Relaxed structures from a DFT study of CH4 adsorbed on bare cubic TaN(100), distorted

They can include metastable forms and reference structures, such as a clean host or a free molecule. Learned potentials proposed many of the starting structures, and made any amorphous part.

A slab (1 C, 4 H, 48 N and 48 Ta atoms), relaxed in r2SCAN+rVV10 with the first 32 atoms held:
101
Lattice="12.4087 0 0 0 12.4087 0 0 0 22" pbc="T T F"
N 0 0 5
N 3.102 0 5
N 6.204 0 5
N 9.306 0 5
Ta 1.551 1.551 5
Ta 4.653 1.551 5
Ta 7.755 1.551 5
Ta 10.858 1.551 5
N 0 3.102 5
N 3.102 3.102 5
N 6.204 3.102 5
N 9.306 3.102 5
Ta 1.551 4.653 5
Ta 4.653 4.653 5
Ta 7.755 4.653 5
Ta 10.858 4.653 5
N 0 6.204 5
N 3.102 6.204 5
N 6.204 6.204 5
N 9.306 6.204 5
Ta 1.551 7.755 5
Ta 4.653 7.755 5
Ta 7.755 7.755 5
Ta 10.858 7.755 5
N 0 9.306 5
N 3.102 9.306 5
N 6.204 9.306 5
N 9.306 9.306 5
Ta 1.551 10.858 5
Ta 4.653 10.858 5
Ta 7.755 10.858 5
Ta 10.858 10.858 5
N 4.603 1.367 7.102
N 10.846 1.381 7.145
N 1.599 1.741 7.102
N 7.763 1.721 7.148
Ta 9.444 3.104 7.115
N 1.595 4.466 7.098
N 7.759 4.483 7.143
N 4.616 4.85 7.095
N 10.848 4.824 7.145
Ta 9.163 6.201 7.115
N 4.607 7.565 7.103
N 10.845 7.585 7.144
N 1.6 7.943 7.105
N 7.771 7.93 7.139
Ta 9.45 9.31 7.115
N 1.599 10.669 7.102
N 7.762 10.686 7.145
N 4.606 11.046 7.101
N 10.851 11.031 7.145
Ta 9.164 12.407 7.113
Ta 0.148 0 7.193
Ta 2.884 0.001 7.16
Ta 6.291 -0.001 7.23
Ta 3.319 3.11 7.163
Ta 6.052 3.105 7.207
Ta 12.319 3.102 7.23
Ta 0.148 6.206 7.191
Ta 2.886 6.203 7.164
Ta 6.295 6.206 7.232
Ta 3.321 9.306 7.16
Ta 6.056 9.304 7.194
Ta 12.322 9.307 7.228
Ta 7.628 1.427 9.246
Ta 4.774 1.458 9.221
Ta 1.431 1.632 9.222
Ta 10.984 1.669 9.242
Ta 10.983 4.538 9.242
Ta 1.422 4.574 9.219
Ta 4.762 4.712 9.23
Ta 7.632 4.773 9.244
Ta 7.634 7.64 9.239
Ta 4.776 7.678 9.222
Ta 1.427 7.841 9.223
Ta 10.985 7.875 9.241
Ta 10.985 10.743 9.243
Ta 1.432 10.78 9.221
Ta 4.773 10.932 9.221
Ta 7.629 10.97 9.242
N 9.298 -0.001 9.348
N 9.317 3.101 9.348
N 9.298 6.204 9.35
N 9.317 9.31 9.349
N 3.066 -0.001 9.364
N 3.132 3.098 9.361
N 3.063 6.211 9.355
N 3.137 9.307 9.363
N 12.377 0.002 9.544
N 6.249 3.092 9.537
N 12.376 6.207 9.54
N 6.238 9.305 9.545
N 0.023 3.103 9.922
N 6.188 6.213 9.904
N 0.023 9.311 9.924
N 6.18 12.403 9.925
H 3.808 5.193 11.619
H 5.112 3.923 11.662
C 4.359 4.475 12.233
H 3.651 3.76 12.649
H 4.873 5.026 13.018

A slab (1 C, 4 H, 48 N and 48 Ta atoms), relaxed in r2SCAN+rVV10 with the first 32 atoms held:
101
Lattice="12.4087 0 0 0 12.4087 0 0 0 22" pbc="T T F"
N 0 0 5
N 3.102 0 5
N 6.204 0 5
N 9.306 0 5
Ta 1.551 1.551 5
Ta 4.653 1.551 5
Ta 7.755 1.551 5
Ta 10.858 1.551 5
N 0 3.102 5
N 3.102 3.102 5
N 6.204 3.102 5
N 9.306 3.102 5
Ta 1.551 4.653 5
Ta 4.653 4.653 5
Ta 7.755 4.653 5
Ta 10.858 4.653 5
N 0 6.204 5
N 3.102 6.204 5
N 6.204 6.204 5
N 9.306 6.204 5
Ta 1.551 7.755 5
Ta 4.653 7.755 5
Ta 7.755 7.755 5
Ta 10.858 7.755 5
N 0 9.306 5
N 3.102 9.306 5
N 6.204 9.306 5
N 9.306 9.306 5
Ta 1.551 10.858 5
Ta 4.653 10.858 5
Ta 7.755 10.858 5
Ta 10.858 10.858 5
N 4.603 1.367 7.102
N 10.846 1.381 7.144
N 1.599 1.741 7.102
N 7.763 1.721 7.148
Ta 9.444 3.104 7.115
N 1.595 4.466 7.098
N 7.759 4.483 7.144
N 4.616 4.85 7.095
N 10.848 4.824 7.145
Ta 9.163 6.201 7.115
N 4.607 7.565 7.103
N 10.845 7.585 7.144
N 1.6 7.943 7.105
N 7.771 7.93 7.139
Ta 9.45 9.31 7.115
N 1.599 10.669 7.102
N 7.762 10.686 7.145
N 4.606 11.046 7.101
N 10.851 11.031 7.145
Ta 9.164 12.407 7.113
Ta 0.148 0 7.193
Ta 2.884 0.001 7.16
Ta 6.292 -0.001 7.23
Ta 3.319 3.11 7.163
Ta 6.052 3.105 7.207
Ta 12.319 3.102 7.23
Ta 0.148 6.206 7.191
Ta 2.886 6.203 7.164
Ta 6.295 6.206 7.232
Ta 3.32 9.306 7.16
Ta 6.056 9.304 7.194
Ta 12.323 9.307 7.228
Ta 7.629 1.427 9.246
Ta 4.774 1.458 9.221
Ta 1.431 1.632 9.222
Ta 10.984 1.669 9.242
Ta 10.983 4.538 9.242
Ta 1.423 4.574 9.219
Ta 4.762 4.712 9.23
Ta 7.632 4.773 9.244
Ta 7.634 7.64 9.239
Ta 4.776 7.678 9.222
Ta 1.427 7.841 9.223
Ta 10.985 7.875 9.241
Ta 10.985 10.743 9.243
Ta 1.432 10.78 9.221
Ta 4.773 10.932 9.221
Ta 7.63 10.97 9.242
N 9.298 -0.001 9.348
N 9.317 3.101 9.348
N 9.299 6.204 9.35
N 9.317 9.31 9.349
N 3.132 3.098 9.361
N 3.063 6.211 9.355
N 3.137 9.307 9.363
N 3.066 12.407 9.364
N 12.377 0.002 9.543
N 6.249 3.091 9.537
N 12.376 6.207 9.54
N 6.238 9.305 9.545
N 0.024 3.103 9.921
N 6.188 6.213 9.904
N 0.023 9.311 9.924
N 6.18 12.403 9.925
H 3.811 5.191 11.614
H 5.115 3.92 11.663
C 4.365 4.479 12.233
H 3.66 3.769 12.662
H 4.886 5.038 13.008

A slab (1 C, 4 H, 48 N and 48 Ta atoms), relaxed in r2SCAN+rVV10 with the first 32 atoms held:
101
Lattice="12.4087 0 0 0 12.4087 0 0 0 22" pbc="T T F"
N 0 0 5
N 3.102 0 5
N 6.204 0 5
N 9.306 0 5
Ta 1.551 1.551 5
Ta 4.653 1.551 5
Ta 7.755 1.551 5
Ta 10.858 1.551 5
N 0 3.102 5
N 3.102 3.102 5
N 6.204 3.102 5
N 9.306 3.102 5
Ta 1.551 4.653 5
Ta 4.653 4.653 5
Ta 7.755 4.653 5
Ta 10.858 4.653 5
N 0 6.204 5
N 3.102 6.204 5
N 6.204 6.204 5
N 9.306 6.204 5
Ta 1.551 7.755 5
Ta 4.653 7.755 5
Ta 7.755 7.755 5
Ta 10.858 7.755 5
N 0 9.306 5
N 3.102 9.306 5
N 6.204 9.306 5
N 9.306 9.306 5
Ta 1.551 10.858 5
Ta 4.653 10.858 5
Ta 7.755 10.858 5
Ta 10.858 10.858 5
N 4.603 1.366 7.102
N 10.845 1.382 7.144
N 1.599 1.741 7.102
N 7.764 1.721 7.147
Ta 9.444 3.106 7.115
N 1.595 4.466 7.098
N 7.758 4.483 7.144
N 4.616 4.85 7.095
N 10.85 4.825 7.146
Ta 9.164 6.2 7.115
N 4.607 7.565 7.102
N 10.845 7.585 7.144
N 1.6 7.943 7.104
N 7.771 7.929 7.139
Ta 9.45 9.311 7.115
N 1.599 10.669 7.102
N 7.762 10.685 7.145
N 4.606 11.045 7.101
N 10.851 11.031 7.145
Ta 9.164 12.406 7.113
Ta 0.148 0.001 7.193
Ta 2.884 0.001 7.16
Ta 6.291 -0.001 7.23
Ta 3.319 3.11 7.163
Ta 6.052 3.104 7.206
Ta 12.319 3.102 7.23
Ta 0.149 6.206 7.191
Ta 2.886 6.203 7.164
Ta 6.295 6.206 7.233
Ta 3.32 9.305 7.16
Ta 6.056 9.304 7.194
Ta 12.322 9.307 7.229
Ta 7.628 1.427 9.246
Ta 4.774 1.458 9.221
Ta 1.43 1.632 9.222
Ta 10.984 1.669 9.242
Ta 10.983 4.538 9.243
Ta 1.423 4.574 9.219
Ta 4.762 4.713 9.23
Ta 7.632 4.773 9.244
Ta 7.634 7.64 9.239
Ta 4.776 7.678 9.221
Ta 1.427 7.84 9.223
Ta 10.985 7.875 9.242
Ta 10.985 10.743 9.244
Ta 1.432 10.78 9.221
Ta 4.773 10.932 9.221
Ta 7.629 10.97 9.242
N 9.297 -0.001 9.348
N 9.317 3.101 9.348
N 9.298 6.204 9.35
N 9.317 9.31 9.349
N 3.066 -0.001 9.364
N 3.132 3.098 9.361
N 3.063 6.211 9.355
N 3.137 9.307 9.363
N 12.377 0.002 9.543
N 6.248 3.092 9.537
N 12.376 6.207 9.541
N 6.238 9.305 9.545
N 0.024 3.103 9.922
N 6.188 6.213 9.904
N 0.023 9.31 9.924
N 6.18 12.403 9.925
H 3.801 5.192 11.619
H 5.111 3.927 11.659
C 4.355 4.475 12.232
H 3.651 3.755 12.645
H 4.868 5.025 13.018

A slab (1 C, 4 H, 48 N and 48 Ta atoms), relaxed in rev-vdW-DF2 with the first 32 atoms held:
101
Lattice="12.4534 0 0 0 12.4534 0 0 0 22.0792" pbc="T T F"
N 0 0 5.018
N 3.113 0 5.018
N 6.226 0 5.018
N 9.339 0 5.018
Ta 1.557 1.557 5.018
Ta 4.67 1.557 5.018
Ta 7.783 1.557 5.018
Ta 10.897 1.557 5.018
N 0 3.113 5.018
N 3.113 3.113 5.018
N 6.226 3.113 5.018
N 9.339 3.113 5.018
Ta 1.557 4.67 5.018
Ta 4.67 4.67 5.018
Ta 7.783 4.67 5.018
Ta 10.897 4.67 5.018
N 0 6.226 5.018
N 3.113 6.226 5.018
N 6.226 6.226 5.018
N 9.339 6.226 5.018
Ta 1.557 7.783 5.018
Ta 4.67 7.783 5.018
Ta 7.783 7.783 5.018
Ta 10.897 7.783 5.018
N 0 9.339 5.018
N 3.113 9.339 5.018
N 6.226 9.339 5.018
N 9.339 9.339 5.018
Ta 1.557 10.897 5.018
Ta 4.67 10.897 5.018
Ta 7.783 10.897 5.018
Ta 10.897 10.897 5.018
N 4.642 1.378 7.149
N 1.583 1.739 7.148
N 1.582 4.489 7.145
N 4.648 4.858 7.139
N 4.644 7.601 7.149
N 1.583 10.715 7.147
N 4.642 11.077 7.147
Ta 0.131 0 7.236
Ta 2.926 0.001 7.179
Ta 9.198 -0.001 7.159
N 10.887 1.389 7.166
N 7.789 1.724 7.168
Ta 3.298 3.117 7.182
Ta 6.091 3.115 7.244
Ta 9.478 3.113 7.161
N 7.788 4.504 7.164
N 10.886 4.837 7.166
Ta 0.13 6.227 7.235
Ta 2.926 6.227 7.18
Ta 9.198 6.227 7.162
N 10.887 7.616 7.164
N 1.582 7.964 7.15
N 7.795 7.954 7.163
Ta 3.299 9.339 7.178
Ta 6.096 9.339 7.237
Ta 9.482 9.341 7.162
N 7.791 10.729 7.166
N 10.889 11.065 7.166
Ta 6.326 0 7.259
Ta 12.352 3.113 7.259
Ta 6.331 6.231 7.26
Ta 12.353 9.34 7.259
Ta 4.758 1.517 9.264
Ta 7.686 1.466 9.278
Ta 1.469 1.582 9.265
Ta 10.994 1.641 9.275
Ta 1.458 4.646 9.261
Ta 10.992 4.588 9.275
Ta 4.75 4.68 9.26
Ta 7.692 4.757 9.273
Ta 7.69 7.702 9.274
Ta 1.465 7.811 9.266
Ta 4.759 7.767 9.264
Ta 10.992 7.869 9.274
Ta 10.993 10.816 9.276
Ta 1.47 10.874 9.264
Ta 4.757 10.917 9.265
Ta 7.687 10.976 9.276
N 3.08 -0.001 9.43
N 9.343 -0.001 9.411
N 3.142 3.11 9.428
N 9.338 3.112 9.41
N 3.079 6.229 9.421
N 9.343 6.227 9.413
N 3.145 9.34 9.43
N 9.338 9.343 9.414
N 12.425 0.001 9.613
N 6.264 3.105 9.601
N 12.423 6.229 9.611
N 6.257 9.339 9.616
N 0.035 3.113 9.793
N 6.19 6.229 9.771
N 0.035 9.344 9.791
N 6.19 12.447 9.797
H 3.844 5.252 11.834
H 5.152 3.981 11.851
C 4.415 4.54 12.45
H 3.717 3.825 12.902
H 4.955 5.102 13.221

A slab (1 C, 4 H, 48 N and 48 Ta atoms), relaxed in vdW-DF2 with the first 32 atoms held:
101
Lattice="12.7711 0 0 0 12.7711 0 0 0 22.6424" pbc="T T F"
N 0 0 5.146
N 3.193 0 5.146
N 6.385 0 5.146
N 9.578 0 5.146
Ta 1.596 1.596 5.146
Ta 4.789 1.596 5.146
Ta 7.981 1.596 5.146
Ta 11.175 1.596 5.146
N 0 3.193 5.146
N 3.193 3.193 5.146
N 6.385 3.193 5.146
N 9.578 3.193 5.146
Ta 1.596 4.789 5.146
Ta 4.789 4.789 5.146
Ta 7.981 4.789 5.146
Ta 11.175 4.789 5.146
N 0 6.385 5.146
N 3.193 6.385 5.146
N 6.385 6.385 5.146
N 9.578 6.385 5.146
Ta 1.596 7.981 5.146
Ta 4.789 7.981 5.146
Ta 7.981 7.981 5.146
Ta 11.175 7.981 5.146
N 0 9.578 5.146
N 3.193 9.578 5.146
N 6.385 9.578 5.146
N 9.578 9.578 5.146
Ta 1.596 11.175 5.146
Ta 4.789 11.175 5.146
Ta 7.981 11.175 5.146
Ta 11.175 11.175 5.146
Ta 9.506 0.13 7.332
N 4.737 1.427 7.332
N 1.647 1.766 7.331
Ta 9.65 3.063 7.333
N 1.658 4.583 7.323
N 4.728 4.998 7.322
Ta 9.503 6.512 7.332
N 4.737 7.814 7.331
N 1.647 8.151 7.33
Ta 9.653 9.453 7.332
N 1.658 10.968 7.323
N 4.727 11.381 7.323
N 11.265 1.435 7.386
N 7.891 1.758 7.389
Ta 3.433 3.206 7.378
Ta 6.202 3.223 7.409
N 8.033 4.688 7.354
N 11.121 4.888 7.354
Ta 0.181 6.355 7.407
Ta 2.95 6.374 7.379
N 11.261 7.819 7.387
N 7.896 8.148 7.388
Ta 3.434 9.592 7.378
Ta 6.203 9.609 7.406
N 8.035 11.076 7.354
N 11.122 11.277 7.354
Ta 0.183 12.74 7.407
Ta 2.95 12.758 7.378
Ta 6.435 0.015 7.509
Ta 12.721 3.178 7.51
Ta 6.438 6.405 7.505
Ta 12.72 9.563 7.509
Ta 4.932 1.492 9.548
Ta 11.316 4.632 9.543
Ta 1.442 4.661 9.546
Ta 4.938 4.916 9.535
Ta 7.836 4.948 9.543
Ta 1.445 11.047 9.546
Ta 11.318 11.018 9.543
Ta 4.939 11.302 9.547
Ta 7.839 11.332 9.542
N 3.182 0.003 9.592
N 9.546 0.003 9.602
Ta 7.834 1.458 9.578
Ta 1.451 1.698 9.551
Ta 11.32 1.734 9.575
N 3.202 3.19 9.591
N 9.61 3.19 9.601
N 3.182 6.39 9.592
N 9.544 6.388 9.601
Ta 7.834 7.844 9.576
Ta 4.934 7.878 9.552
Ta 1.451 8.084 9.551
Ta 11.32 8.12 9.575
N 3.202 9.574 9.591
N 9.611 9.578 9.602
N 6.422 3.208 9.789
N 12.733 6.369 9.79
N 6.421 9.594 9.79
N 12.735 12.755 9.791
N 6.365 0.007 10.297
N 0.018 3.185 10.296
N 6.367 6.394 10.301
N 0.018 9.571 10.296
H 3.572 3.546 12.812
H 4.707 4.923 12.798
H 5.325 3.26 12.958
C 4.508 3.934 13.216
H 4.431 4.016 14.3

A slab (48 N and 48 Ta atoms), relaxed in vdW-DF2 with the first 32 atoms held:
96
Lattice="12.7711 0 0 0 12.7711 0 0 0 22.6424" pbc="T T F"
N 0 0 5.146
N 3.193 0 5.146
N 6.385 0 5.146
N 9.578 0 5.146
Ta 1.596 1.596 5.146
Ta 4.789 1.596 5.146
Ta 7.981 1.596 5.146
Ta 11.175 1.596 5.146
N 0 3.193 5.146
N 3.193 3.193 5.146
N 6.385 3.193 5.146
N 9.578 3.193 5.146
Ta 1.596 4.789 5.146
Ta 4.789 4.789 5.146
Ta 7.981 4.789 5.146
Ta 11.175 4.789 5.146
N 0 6.385 5.146
N 3.193 6.385 5.146
N 6.385 6.385 5.146
N 9.578 6.385 5.146
Ta 1.596 7.981 5.146
Ta 4.789 7.981 5.146
Ta 7.981 7.981 5.146
Ta 11.175 7.981 5.146
N 0 9.578 5.146
N 3.193 9.578 5.146
N 6.385 9.578 5.146
N 9.578 9.578 5.146
Ta 1.596 11.175 5.146
Ta 4.789 11.175 5.146
Ta 7.981 11.175 5.146
Ta 11.175 11.175 5.146
Ta 9.506 0.129 7.333
N 4.737 1.427 7.331
N 1.647 1.765 7.33
Ta 9.65 3.063 7.333
N 1.659 4.582 7.323
N 4.726 4.996 7.323
Ta 9.505 6.513 7.332
N 4.737 7.813 7.331
N 1.647 8.15 7.331
Ta 9.65 9.45 7.332
N 1.658 10.967 7.323
N 4.726 11.381 7.323
N 11.265 1.435 7.387
N 7.891 1.757 7.386
Ta 3.434 3.206 7.378
Ta 6.202 3.224 7.408
N 8.034 4.689 7.354
N 11.121 4.888 7.354
Ta 0.182 6.354 7.407
Ta 2.951 6.372 7.378
N 11.263 7.819 7.387
N 7.892 8.145 7.388
Ta 3.433 9.591 7.378
Ta 6.202 9.609 7.407
N 8.034 11.076 7.354
N 11.121 11.275 7.354
Ta 0.183 12.74 7.407
Ta 2.951 12.758 7.378
Ta 6.434 0.015 7.51
Ta 12.722 3.178 7.51
Ta 6.435 6.401 7.51
Ta 12.72 9.563 7.508
Ta 11.317 4.632 9.542
Ta 1.445 4.661 9.547
Ta 4.938 4.916 9.546
Ta 7.838 4.945 9.542
Ta 1.445 11.046 9.546
Ta 11.317 11.018 9.542
Ta 4.939 11.303 9.546
Ta 7.838 11.331 9.542
N 3.182 0.003 9.592
N 9.546 0.002 9.602
Ta 4.933 1.496 9.551
Ta 7.835 1.459 9.575
Ta 1.452 1.697 9.551
Ta 11.32 1.733 9.575
N 3.203 3.189 9.592
N 9.61 3.19 9.601
N 3.182 6.389 9.591
N 9.545 6.387 9.601
Ta 7.835 7.844 9.575
Ta 4.933 7.88 9.551
Ta 1.451 8.083 9.55
Ta 11.32 8.119 9.575
N 3.202 9.573 9.591
N 9.61 9.575 9.601
N 6.421 3.208 9.793
N 12.734 6.369 9.79
N 6.422 9.595 9.79
N 12.734 12.754 9.79
N 6.366 0.007 10.294
N 0.018 3.184 10.295
N 6.366 6.393 10.294
N 0.018 9.57 10.295
